Relaxed structures from a DFT study of these cases:
- the reaction N-H* + Mo(NMe2)4 → N-Mo(NMe2)3* + HNMe2 (Mo(NMe2)4 = tetrakis(dimethylamido)molybdenum) on amorphous Si3N4 with 4.3 NH2 and 4.3 NH per nm²
- the reaction Mo(NMe2)4 → MoC8H24N4* (in which the surface's N-Si bond parts; Mo(NMe2)4 = tetrakis(dimethylamido)molybdenum) on amorphous Si3N4 with 4.3 NH2 and 4.3 NH per nm²
- tetrakis(dimethylamido)molybdenum adsorbed on amorphous Si3N4 with 4.3 NH2 and 4.3 NH per nm²

They can include metastable forms and reference structures, such as a clean host or a free molecule. Learned potentials proposed many of the starting structures, and made any amorphous part.

A slab (C6H45MoN49Si31), relaxed in r2SCAN+rVV10 with the first 39 atoms held:
132
Lattice="10.7284 0 0 0.5929 10.8538 0 0 0 32.5" pbc="T T F"
H 2.188 4.547 6
H 5.754 2.33 6.18
H 10.494 4.26 6.169
H 3.997 7.335 6.398
H 6.981 8.052 6.418
H 3.483 2.948 6.589
H 6.258 10.457 6.727
H 5.228 4.858 6.786
Si 1.007 4.578 6.898
H 1.956 8.568 7.009
H 10.335 1.802 7.178
N 3.734 6.919 7.282
Si 5.192 1.868 7.478
N 3.711 2.662 7.536
N 8.811 6.255 7.483
H 2.967 10.382 7.474
N 5.474 0.144 7.553
H 8.732 0.884 7.606
H 11.187 8.916 7.608
N 0.959 6.191 7.706
Si 7.428 7.49 7.714
N 8.138 0.096 7.828
Si 4.791 5.75 7.882
Si 2.231 7.385 7.867
N 10.335 8.554 8.019
N 1.193 3.546 8.276
Si 10.277 6.88 8.401
N 3.258 10.443 8.433
Si 10.619 2.415 8.501
N 6.178 6.616 8.522
Si 6.696 0.455 8.708
N 6.376 2.136 8.84
Si 2.89 3.427 8.774
Si 9.291 9.658 8.783
Si 8.696 4.95 8.914
N 7.897 8.588 8.904
N 9.094 3.269 8.985
N 3.942 4.813 9.137
N 2.371 7.853 9.543
Si 2.254 0.794 9.615
N 0.531 1.133 9.564
Si 3.486 9.26 9.629
Si 7.498 3.029 9.837
N 9.806 5.956 9.785
N 7.273 4.739 9.888
N 3.069 2.26 9.997
N 4.981 8.63 10.01
Si 6.642 8.913 10.04
Si 6.43 6.201 10.215
N 7.096 10.529 10.344
N 9.635 10.51 10.328
Si 3.918 5.103 10.822
N 3.416 10.558 10.807
Si 10.515 0.266 10.903
Si 1.961 7.071 11.103
N 7.057 7.583 11.083
N 5.018 6.285 11.247
N 2.292 5.35 11.27
Si 10.036 5.742 11.448
N 7.79 2.463 11.46
Si 8.408 10.336 11.524
Si 3.647 2.453 11.619
N 4.628 3.795 11.593
Si 4.705 7.942 11.621
N 0.952 9.682 11.624
N 10.531 4.113 11.836
N 11.104 7.057 11.758
N 3.036 7.993 12.144
N 4.734 1.274 12.237
N 10.477 1.355 12.277
Si 9.432 2.777 12.279
Si 4.376 10.71 12.253
Si 1.467 4.266 12.4
Si 10.624 8.571 12.431
N 8.939 8.863 12.41
Si 6.443 1.782 12.536
H 5.081 4.026 12.471
N 8.723 6.015 12.506
N 2.222 2.698 12.586
Si 7.898 7.496 12.559
N 5.279 9.286 12.579
Si 2.144 9.365 12.835
N 7.361 0.394 12.906
Si 1.269 1.399 13.227
H 8.608 5.331 13.246
N 2.944 10.831 13.315
H 5.629 9.108 13.512
H 7.741 10.668 13.711
N 6.186 2.876 13.829
N 9.002 3.194 13.916
N 0.872 8.791 13.88
N 1.609 4.982 13.963
N 6.975 7.445 14.016
H 1.248 5.919 14.074
H 6.477 6.551 14.051
H 6.907 3.487 14.181
H 8.557 2.433 14.42
H 5.352 2.823 14.389
H 9.847 3.424 14.432
H 1.005 8.097 14.603
H 1.353 4.397 14.747
N 0.796 1.829 14.84
H 9.498 10.81 14.965
H 10.745 1.285 15.192
H 3.631 8.448 15.169
H 9.584 9.111 15.314
H 1.56 1.725 15.498
H 4.617 9.862 15.584
C 9.227 10.062 15.723
Mo 7.13 8.195 15.856
H 9.561 6.602 16.001
C 4.221 8.922 15.968
N 7.793 10.011 15.957
H 6.83 1.222 16.104
H 4.153 6.289 16.119
N 5.298 8.047 16.402
H 9.784 10.265 16.649
C 6.712 0.304 16.696
H 3.532 9.145 16.796
H 5.653 0.178 16.924
C 4.747 6.787 16.899
C 9.294 6.558 17.061
H 5.549 6.118 17.209
H 9.264 5.496 17.346
N 8.006 7.194 17.279
H 7.262 0.442 17.639
H 10.096 7.032 17.647
H 4.081 6.958 17.756
C 7.621 7.143 18.679
H 6.666 7.647 18.825
H 7.524 6.105 19.029
H 8.369 7.631 19.32

A slab (C6H45MoN49Si31), relaxed in r2SCAN+rVV10 with the first 39 atoms held:
132
Lattice="10.7284 0 0 0.5929 10.8538 0 0 0 32.5" pbc="T T F"
H 2.188 4.547 6
H 5.754 2.33 6.18
H 10.494 4.26 6.169
H 3.997 7.335 6.398
H 6.981 8.052 6.418
H 3.483 2.948 6.589
H 6.258 10.457 6.727
H 5.228 4.858 6.786
Si 1.007 4.578 6.898
H 1.956 8.568 7.009
H 10.335 1.802 7.178
N 3.734 6.919 7.282
Si 5.192 1.868 7.478
N 3.711 2.662 7.536
N 8.811 6.255 7.483
H 2.967 10.382 7.474
N 5.474 0.144 7.553
H 8.732 0.884 7.606
H 11.187 8.916 7.608
N 0.959 6.191 7.706
Si 7.428 7.49 7.714
N 8.138 0.096 7.828
Si 4.791 5.75 7.882
Si 2.231 7.385 7.867
N 10.335 8.554 8.019
N 1.193 3.546 8.276
Si 10.277 6.88 8.401
N 3.258 10.443 8.433
Si 10.619 2.415 8.501
N 6.178 6.616 8.522
Si 6.696 0.455 8.708
N 6.376 2.136 8.84
Si 2.89 3.427 8.774
Si 9.291 9.658 8.783
Si 8.696 4.95 8.914
N 7.897 8.588 8.904
N 9.094 3.269 8.985
N 3.942 4.813 9.137
N 2.371 7.853 9.543
Si 2.258 0.794 9.616
N 0.537 1.14 9.567
Si 3.481 9.261 9.631
Si 7.495 3.03 9.839
N 9.806 5.959 9.787
N 7.274 4.742 9.892
N 3.078 2.26 9.995
N 4.975 8.627 9.997
Si 6.633 8.919 10.032
Si 6.423 6.202 10.217
N 7.097 10.531 10.34
N 9.641 10.519 10.316
Si 3.913 5.1 10.819
N 3.418 10.559 10.81
Si 10.519 0.268 10.902
Si 1.964 7.075 11.102
N 7.018 7.6 11.102
N 5.01 6.28 11.248
N 2.289 5.35 11.259
N 7.781 2.462 11.462
Si 10.041 5.747 11.452
Si 8.419 10.329 11.507
Si 3.647 2.445 11.62
N 4.626 3.793 11.602
Si 4.715 7.944 11.616
N 0.96 9.683 11.617
N 10.533 4.116 11.839
N 11.111 7.059 11.763
N 3.039 8 12.141
N 4.732 1.267 12.241
N 10.465 1.358 12.275
Si 9.427 2.782 12.279
Si 4.363 10.709 12.267
Si 1.474 4.262 12.39
Si 10.629 8.576 12.429
N 8.952 8.857 12.37
Si 6.44 1.767 12.54
H 5.05 4.058 12.481
N 8.726 6.026 12.506
N 2.215 2.687 12.573
Si 7.903 7.504 12.557
N 5.243 9.282 12.605
Si 2.139 9.366 12.846
N 7.361 0.374 12.89
Si 1.257 1.399 13.225
H 8.555 5.309 13.202
N 2.932 10.835 13.322
H 5.885 9.221 13.383
H 7.827 10.655 13.714
N 6.201 2.796 13.891
N 8.987 3.241 13.9
N 1.673 4.982 13.94
N 0.851 8.82 13.882
H 1.413 5.953 14.034
N 7.033 7.571 14.035
H 6.82 3.56 14.112
H 6.074 7.225 14.063
H 5.282 2.881 14.294
H 8.471 2.538 14.418
H 9.832 3.433 14.431
H 0.923 8.168 14.649
H 1.376 4.441 14.741
N 0.762 1.838 14.829
H 9.933 6.003 15.11
H 10.69 1.308 15.154
H 8.121 0.704 15.434
H 1.506 1.717 15.508
H 5.747 0.625 15.725
H 7.063 5.253 15.708
H 9.689 10.095 15.656
Mo 7.706 7.958 15.855
C 10.212 6.293 16.125
H 0.561 6.521 16.133
N 7.645 9.867 16.141
C 8.86 10.675 16.069
H 5.358 5.216 16.184
H 5.581 10.042 16.447
C 6.368 5.49 16.52
N 9.443 7.44 16.547
C 6.475 10.667 16.454
H 10.072 5.427 16.792
N 6.448 6.906 16.855
H 8.549 0.18 17.071
H 5.973 0.279 17.448
H 6.625 4.854 17.378
H 10.867 8.312 17.839
H 4.648 7.022 17.94
C 9.843 7.914 17.862
C 5.719 7.236 18.061
H 9.181 8.715 18.198
H 5.832 8.297 18.282
H 9.815 7.109 18.611
H 6.075 6.656 18.925

A slab (C8H52MoN50Si31), relaxed in r2SCAN+rVV10 with the first 39 atoms held:
142
Lattice="10.7284 0 0 0.5929 10.8538 0 0 0 32.5" pbc="T T F"
H 2.188 4.547 6
H 5.754 2.33 6.18
H 10.494 4.26 6.169
H 3.997 7.335 6.398
H 6.981 8.052 6.418
H 3.483 2.948 6.589
H 6.258 10.457 6.727
H 5.228 4.858 6.786
Si 1.007 4.578 6.898
H 1.956 8.568 7.009
H 10.335 1.802 7.178
N 3.734 6.919 7.282
Si 5.192 1.868 7.478
N 3.711 2.662 7.536
N 8.811 6.255 7.483
H 2.967 10.382 7.474
N 5.474 0.144 7.553
H 8.732 0.884 7.606
H 11.187 8.916 7.608
N 0.959 6.191 7.706
Si 7.428 7.49 7.714
N 8.138 0.096 7.828
Si 4.791 5.75 7.882
Si 2.231 7.385 7.867
N 10.335 8.554 8.019
N 1.193 3.546 8.276
Si 10.277 6.88 8.401
N 3.258 10.443 8.433
Si 10.619 2.415 8.501
N 6.178 6.616 8.522
Si 6.696 0.455 8.708
N 6.376 2.136 8.84
Si 2.89 3.427 8.774
Si 9.291 9.658 8.783
Si 8.696 4.95 8.914
N 7.897 8.588 8.904
N 9.094 3.269 8.985
N 3.942 4.813 9.137
N 2.371 7.853 9.543
Si 2.255 0.794 9.613
N 0.531 1.136 9.561
Si 3.481 9.258 9.632
Si 7.496 3.034 9.843
N 9.795 5.981 9.788
N 7.278 4.75 9.898
N 3.06 2.267 10.007
N 4.979 8.633 9.983
Si 6.626 8.93 10.009
Si 6.403 6.201 10.214
N 7.1 10.532 10.346
N 9.647 10.505 10.309
Si 3.916 5.077 10.828
N 3.413 10.558 10.798
Si 10.518 0.266 10.897
Si 2.005 7.07 11.119
N 6.942 7.635 11.139
N 4.995 6.271 11.22
N 2.303 5.336 11.306
Si 10.055 5.763 11.444
N 7.791 2.476 11.464
Si 8.427 10.295 11.5
Si 3.641 2.437 11.636
N 4.625 3.777 11.612
Si 4.796 7.942 11.628
N 0.954 9.69 11.64
N 10.522 4.118 11.775
N 0.418 7.053 11.782
N 3.085 8.018 12.136
N 4.739 1.25 12.225
N 10.459 1.359 12.268
Si 9.437 2.79 12.261
N 8.959 8.812 12.33
Si 4.355 10.7 12.256
Si 1.427 4.233 12.393
Si 10.636 8.567 12.429
Si 6.451 1.744 12.528
H 5.092 4.002 12.487
N 8.768 6.042 12.534
N 2.205 2.681 12.615
Si 7.883 7.479 12.565
N 5.241 9.286 12.675
Si 2.159 9.353 12.84
N 7.29 0.286 12.875
H 6.196 9.563 12.886
H 8.44 5.249 13.074
Si 1.245 1.349 13.236
N 2.932 10.83 13.285
H 7.817 0.143 13.738
N 6.221 2.849 13.809
N 9.075 3.273 13.887
N 0.872 8.787 13.916
N 1.269 4.809 14.021
N 6.908 7.321 13.959
H 6.977 3.429 14.139
H 0.871 5.732 14.137
H 6.224 8.004 14.248
H 9.837 3.802 14.303
H 5.526 2.646 14.51
H 8.727 2.583 14.54
H 1.059 7.966 14.479
H 2.089 4.727 14.609
H 7.343 6.895 14.765
N 0.776 1.405 14.923
H 3.841 8.468 14.862
H 10.781 2.079 15.144
H 8.698 8.814 15.152
H 7.465 10.047 15.357
H 3.811 0.022 15.476
H 1.591 1.634 15.483
H 10.022 7.415 15.458
H 7.513 1.451 15.649
H 2.582 7.677 15.838
C 3.336 8.468 15.845
C 8.417 9.665 15.764
N 9.462 10.664 15.762
Mo 0.735 10.142 16.13
N 2.746 9.749 16.176
C 8.309 1.036 16.292
H 9.076 1.8 16.444
H 0.371 6.336 16.375
C 10.449 7.224 16.443
C 3.82 10.686 16.394
H 4.107 8.184 16.58
H 2.858 0.788 16.766
H 8.185 9.298 16.783
N 11.177 8.372 16.945
H 9.62 6.943 17.112
H 4.532 10.307 17.146
H 7.834 0.878 17.275
H 1.367 1.898 17.422
N 0.029 0.308 17.804
H 1.778 7.133 18.038
C 0.783 1.464 18.232
C 1.106 7.991 18.189
H 10.843 2.252 18.614
H 1.693 8.822 18.571
H 9.797 9.961 18.552
C 10.432 10.787 18.869
H 1.482 1.219 19.047
H 11.1 7.69 18.95
H 9.199 0.775 19.166
H 10.981 10.476 19.772

A slab (H28N46Si31), relaxed in r2SCAN+rVV10 with the first 39 atoms held:
105
Lattice="10.7284 0 0 0.5929 10.8538 0 0 0 32.5" pbc="T T F"
H 2.188 4.547 6
H 5.754 2.33 6.18
H 10.494 4.26 6.169
H 3.997 7.335 6.398
H 6.981 8.052 6.418
H 3.483 2.948 6.589
H 6.258 10.457 6.727
H 5.228 4.858 6.786
Si 1.007 4.578 6.898
H 1.956 8.568 7.009
H 10.335 1.802 7.178
N 3.734 6.919 7.282
Si 5.192 1.868 7.478
N 3.711 2.662 7.536
N 8.811 6.255 7.483
H 2.967 10.382 7.474
N 5.474 0.144 7.553
H 8.732 0.884 7.606
H 11.187 8.916 7.608
N 0.959 6.191 7.706
Si 7.428 7.49 7.714
N 8.138 0.096 7.828
Si 4.791 5.75 7.882
Si 2.231 7.385 7.867
N 10.335 8.554 8.019
N 1.193 3.546 8.276
Si 10.277 6.88 8.401
N 3.258 10.443 8.433
Si 10.619 2.415 8.501
N 6.178 6.616 8.522
Si 6.696 0.455 8.708
N 6.376 2.136 8.84
Si 2.89 3.427 8.774
Si 9.291 9.658 8.783
Si 8.696 4.95 8.914
N 7.897 8.588 8.904
N 9.094 3.269 8.985
N 3.942 4.813 9.137
N 2.371 7.853 9.543
Si 2.202 0.773 9.622
N 0.482 1.077 9.578
Si 3.512 9.249 9.63
Si 7.539 2.992 9.784
N 9.81 5.954 9.779
N 7.286 4.71 9.925
N 3.045 2.238 10.011
N 5.031 8.657 10.049
Si 6.718 8.965 10.111
Si 6.47 6.216 10.224
N 7.022 10.659 10.283
N 9.587 10.413 10.412
Si 3.961 5.057 10.839
N 3.303 10.516 10.828
Si 10.52 0.113 10.967
Si 1.954 7.04 11.122
N 8.093 2.132 11.19
N 7.112 7.62 11.155
Si 7.722 0.371 11.289
N 2.336 5.312 11.31
N 5.06 6.255 11.259
Si 10.01 5.657 11.428
N 4.644 3.709 11.61
Si 4.731 7.919 11.645
Si 3.6 2.404 11.65
N 10.55 4.033 11.747
N 11.09 6.936 11.832
N 0.854 9.526 11.783
Si 9.527 2.651 12.173
N 3.051 7.96 12.152
N 10.548 1.25 12.297
Si 4.184 10.58 12.32
N 4.517 1.146 12.393
H 5.205 3.93 12.42
Si 1.435 4.213 12.386
N 8.627 5.797 12.418
N 2.2 2.668 12.621
Si 7.842 7.271 12.689
Si 10.619 8.374 12.673
N 5.175 9.223 12.722
H 6.147 9.499 12.831
N 7.242 0.217 12.917
Si 2.095 9.237 12.951
Si 6.026 1.272 13.135
H 8.493 5.069 13.11
N 8.988 8.471 13.074
Si 1.276 1.345 13.324
H 8.651 9.403 13.341
N 2.836 10.721 13.396
N 8.927 3.048 13.764
H 5.924 6.553 13.882
N 1.279 4.811 14.012
N 6.794 7.044 14.029
N 0.955 8.591 14.039
H 0.969 5.772 14.09
H 8.759 2.193 14.287
N 6.018 2.509 14.253
H 9.621 3.583 14.28
H 6.869 2.994 14.51
H 5.163 2.927 14.581
H 2.102 4.685 14.587
H 6.632 7.823 14.65
H 1.095 7.967 14.816
N 0.977 1.757 14.948
H 0.712 2.701 15.185
H 0.58 1.073 15.573

A slab (C8H52MoN50Si31), relaxed in r2SCAN+rVV10 with the first 39 atoms held:
142
Lattice="10.7284 0 0 0.5929 10.8538 0 0 0 32.5" pbc="T T F"
H 2.188 4.547 6
H 5.754 2.33 6.18
H 10.494 4.26 6.169
H 3.997 7.335 6.398
H 6.981 8.052 6.418
H 3.483 2.948 6.589
H 6.258 10.457 6.727
H 5.228 4.858 6.786
Si 1.007 4.578 6.898
H 1.956 8.568 7.009
H 10.335 1.802 7.178
N 3.734 6.919 7.282
Si 5.192 1.868 7.478
N 3.711 2.662 7.536
N 8.811 6.255 7.483
H 2.967 10.382 7.474
N 5.474 0.144 7.553
H 8.732 0.884 7.606
H 11.187 8.916 7.608
N 0.959 6.191 7.706
Si 7.428 7.49 7.714
N 8.138 0.096 7.828
Si 4.791 5.75 7.882
Si 2.231 7.385 7.867
N 10.335 8.554 8.019
N 1.193 3.546 8.275
Si 10.277 6.88 8.401
N 3.258 10.443 8.433
Si 10.619 2.415 8.501
N 6.178 6.616 8.522
Si 6.696 0.455 8.708
N 6.376 2.136 8.839
Si 2.89 3.427 8.774
Si 9.291 9.658 8.783
Si 8.696 4.95 8.914
N 7.897 8.588 8.904
N 9.094 3.269 8.985
N 3.942 4.813 9.137
N 2.371 7.853 9.543
Si 2.208 0.777 9.618
N 0.484 1.08 9.573
Si 3.51 9.248 9.629
Si 7.549 2.991 9.764
N 9.811 5.952 9.769
N 7.276 4.705 9.926
N 3.061 2.233 10.021
N 5.029 8.662 10.045
Si 6.714 8.967 10.113
Si 6.466 6.228 10.22
N 7.009 10.67 10.294
N 9.572 10.444 10.397
N 3.308 10.523 10.821
Si 3.953 5.053 10.853
Si 10.516 0.1 10.95
Si 1.944 7.04 11.125
N 8.073 2.146 11.19
N 5.052 6.255 11.232
N 7.087 7.625 11.154
Si 7.713 0.406 11.269
N 2.335 5.3 11.321
Si 10.025 5.664 11.418
Si 4.733 7.911 11.645
Si 3.623 2.381 11.683
H 5.588 3.627 11.651
N 10.561 4.021 11.69
N 4.588 3.75 11.754
N 11.093 6.941 11.83
N 0.827 9.512 11.755
Si 9.544 2.653 12.119
N 3.045 7.954 12.145
N 10.534 1.243 12.277
Si 4.172 10.585 12.314
Si 1.425 4.199 12.366
N 8.646 5.797 12.394
N 4.532 1.136 12.477
N 2.195 2.658 12.62
Si 7.894 7.313 12.669
Si 10.53 8.394 12.676
N 5.152 9.228 12.713
H 6.135 9.444 12.812
N 7.262 0.241 12.937
Si 2.056 9.215 12.92
H 8.386 5.009 12.969
N 8.938 8.536 13.066
Si 1.258 1.328 13.29
H 8.187 10.158 13.277
N 2.794 10.706 13.36
Si 5.897 1.077 13.542
N 8.984 3.086 13.711
H 6.05 6.26 13.721
H 7.132 3.082 13.818
H 5.496 3.368 13.846
N 6.682 7.034 13.879
N 1.197 4.801 13.993
H 0.816 5.742 14.005
N 0.925 8.595 14.029
N 6.219 2.704 14.121
H 9.656 3.692 14.172
H 8.848 2.271 14.302
H 2.048 4.809 14.542
H 7.001 7.033 14.835
H 1.084 7.911 14.75
N 0.954 1.74 14.93
H 6.415 9.118 14.877
H 3.801 3.108 14.986
H 0.678 2.696 15.111
N 5.574 0.353 15.169
H 3.556 1.053 15.302
H 7.912 9.976 15.286
H 4.327 10.158 15.282
H 8.348 5.135 15.364
H 0.425 1.082 15.484
C 6.84 9.925 15.476
C 4.178 0.232 15.646
H 4.04 4.739 15.659
H 6.627 5.024 15.757
C 3.873 3.678 15.909
C 7.631 4.88 16.154
Mo 6.461 2.127 16.362
H 2.898 3.603 16.406
H 9.903 3.651 16.519
H 6.675 9.697 16.531
N 7.799 3.52 16.618
H 4.174 0.221 16.739
N 4.922 3.183 16.79
H 7.785 5.587 16.983
H 8.492 0.326 17.114
C 9.107 3.339 17.21
H 9.284 2.302 17.489
N 6.645 0.963 17.908
C 7.873 0.194 18.01
H 4.904 4.933 17.976
C 4.825 3.842 18.087
H 9.208 3.955 18.116
H 8.277 9.972 18.111
H 3.858 3.632 18.563
H 5.625 3.501 18.743
H 4.769 1.142 18.818
H 5.997 10.336 18.788
C 5.675 0.543 18.899
H 8.469 0.515 18.875
H 6.085 0.667 19.911
